Relaxed structures: Cmcm DyCl3(001) on F-43m BN(110)

2 cells of DyCl3(001) on 5 of BN(110), with [1-10] along [1-11]; the film is strained by +3.5% and −0.1% in the plane and −0.6% along its normal. The learned potential PET-MAD placed the film on the substrate, for up to three pairs of terminations. DFT then relaxed up to 6 Å on each side of the interface, with the rest of the substrate held and the rest of the film rigid, and the same atoms of each slab alone.

The strained slab of Cmcm DyCl3(001) alone (30 Cl and 10 Dy atoms), relaxed in r2SCAN+rVV10:
40
Lattice="-5.1061 3.6106 0 -2.5531 -7.2211 0 0 0 33.6" pbc="T T F"
Cl -3.139 -2.77 6.773
Cl -1.862 0.841 6.773
Cl -6.821 -3.707 8.299
Cl -5.544 -0.097 8.299
Dy -2.869 -4.89 8.427
Dy -1.593 -1.279 8.427
Cl -3.45 -2.661 9.956
Cl -2.174 0.95 9.956
Cl -6.901 -1.655 11.046
Cl -5.625 1.955 11.046
Cl -4.77 -4.229 12.598
Dy -2.394 -3.029 12.597
Cl -3.493 -0.618 12.598
Dy -1.117 0.581 12.597
Cl -6.895 -1.637 14.139
Cl -5.618 1.973 14.139
Cl -3.435 -2.656 15.258
Cl -2.159 0.955 15.258
Dy -2.828 -4.881 16.801
Cl -6.838 -3.678 16.799
Dy -1.552 -1.27 16.801
Cl -5.561 -0.068 16.799
Cl -3.434 -2.658 18.343
Cl -2.158 0.952 18.343
Cl -6.898 -1.638 19.462
Cl -5.622 1.973 19.462
Cl -4.77 -4.229 21.008
Dy -2.394 -3.029 21.007
Cl -3.493 -0.618 21.008
Dy -1.117 0.581 21.007
Cl -6.901 -1.653 22.556
Cl -5.625 1.957 22.556
Cl -3.446 -2.655 23.672
Cl -2.169 0.956 23.672
Dy -2.863 -4.885 25.2
Dy -1.586 -1.275 25.2
Cl -6.825 -3.698 25.336
Cl -5.549 -0.088 25.336
Cl -3.149 -2.762 26.861
Cl -1.872 0.848 26.861
